Relaxed surfaces of PdP2K2 (Cmcm)

Miller indices refer to the conventional cell with roughly a = 6.3 Å, b = 13.9 Å, c = 5.8 Å. A slab's termination, or an adsorbate's site, needn't be the most stable one. Unless it was free, the lattice is the bulk crystal's, which may come from another functional.

A (110) slab (12 K, 12 P and 6 Pd atoms), relaxed in r2SCAN+rVV10:
30
Lattice="5.8378 0 0 0 7.6797 0 0 0 31.8452" pbc="T T F"
K 4.378 0.725 7.927
P 4.378 3.816 8.645
K 1.459 5.151 8.805
P 1.459 0.79 9.601
Pd 2.92 2.632 10.204
Pd 5.837 2.632 10.204
P 4.378 4.453 10.706
K 4.378 7.568 11.385
P 1.459 1.448 11.685
K 1.459 4.868 12.578
K 4.378 2.821 13.556
P 4.378 6.188 14.323
K 1.459 0.139 14.681
P 1.459 3.269 15.514
Pd 0 5.139 15.923
Pd 2.919 5.139 15.923
P 4.378 7.009 16.331
K 4.378 2.459 17.164
P 1.459 4.09 17.522
K 1.459 7.458 18.289
K 4.378 5.41 19.268
P 4.378 1.15 20.16
K 1.459 2.71 20.46
P 1.459 5.825 21.139
Pd 0.001 7.646 21.641
Pd 2.918 7.646 21.641
P 4.378 1.808 22.244
K 4.378 5.127 23.04
P 1.459 6.462 23.2
K 1.459 1.874 23.918

A (010) slab (8 K, 8 P and 4 Pd atoms), relaxed in r2SCAN+rVV10:
20
Lattice="5.8378 0 0 0 6.2822 0 0 0 28.4503" pbc="T T F"
K 1.459 0 7.853
P 4.378 1.087 9.115
P 4.378 5.195 9.115
K 1.459 3.141 9.736
Pd 2.922 0 10.713
Pd 5.835 0 10.713
K 4.378 3.141 11.837
P 1.459 1.085 12.296
P 1.459 5.197 12.296
K 4.378 0 13.657
K 1.459 3.141 14.793
P 4.378 2.056 16.155
P 4.378 4.227 16.155
K 1.459 0 16.613
Pd 0.003 3.141 17.737
Pd 2.916 3.141 17.737
K 4.378 0 18.715
P 1.459 2.054 19.335
P 1.459 4.228 19.335
K 4.378 3.141 20.597

A (130) slab (12 K, 12 P and 6 Pd atoms), relaxed in r2SCAN+rVV10 with the first 13 atoms held:
30
Lattice="5.8378 0 0 0 11.7435 0 0 0 28.1879" pbc="T T F"
K 1.459 5.135 11.939
P 4.378 3.449 12.387
P 1.459 10.012 12.462
K 4.378 8.327 12.91
K 4.378 0.193 13.32
P 4.378 5.19 13.682
Pd 0 3.38 14.299
Pd 2.919 3.38 14.299
P 1.459 1.569 14.916
K 1.459 6.566 15.278
K 1.459 10.176 15.688
P 4.378 8.49 16.136
P 1.459 3.31 16.21
K 1.459 8.442 7.904
K 1.459 0.333 8.328
P 4.378 10.056 8.596
P 4.378 0.083 9.863
K 4.378 6.73 10.087
Pd 0.004 10.05 10.534
Pd 2.915 10.05 10.534
P 1.459 8.235 11.189
K 1.459 1.529 11.695
K 4.378 1.605 16.841
K 4.378 5.312 17.336
P 4.378 10.196 17.48
Pd 0.022 8.322 17.98
Pd 2.897 8.322 17.98
P 1.459 6.525 18.662
P 1.459 8.255 19.897
K 4.378 9.21 20.718

A (100) slab (16 K, 16 P and 8 Pd atoms), relaxed in r2SCAN+rVV10 with the first 16 atoms held:
40
Lattice="5.8378 0 0 0 14.0158 0 0 0 27.1529" pbc="T T F"
K 1.459 1.116 12.006
K 4.378 4.067 12.006
Pd 0 7.008 12.006
Pd 2.919 7.008 12.006
K 1.459 9.949 12.006
K 4.378 12.9 12.006
P 1.459 5.432 13.091
P 4.378 8.583 13.091
P 4.378 1.575 14.062
P 1.459 12.44 14.062
Pd 0 0 15.147
Pd 2.919 0 15.147
K 1.459 2.941 15.147
K 4.378 5.892 15.147
K 1.459 8.124 15.147
K 4.378 11.075 15.147
P 4.378 1.494 7.901
P 1.459 12.522 7.901
K 1.459 2.65 8.238
K 4.378 11.366 8.238
Pd 0 0 9.084
Pd 2.919 0 9.084
K 4.378 5.361 9.176
K 1.459 8.654 9.176
P 4.378 1.658 10.073
P 1.459 12.358 10.073
P 1.459 5.44 10.889
P 4.378 8.576 10.889
P 4.378 1.568 16.264
P 1.459 12.448 16.264
P 1.459 5.35 17.08
P 4.378 8.666 17.08
K 1.459 1.646 17.977
K 4.378 12.369 17.977
Pd 0 7.008 18.069
Pd 2.919 7.008 18.069
K 4.378 4.358 18.915
K 1.459 9.658 18.915
P 1.459 5.514 19.252
P 4.378 8.502 19.252
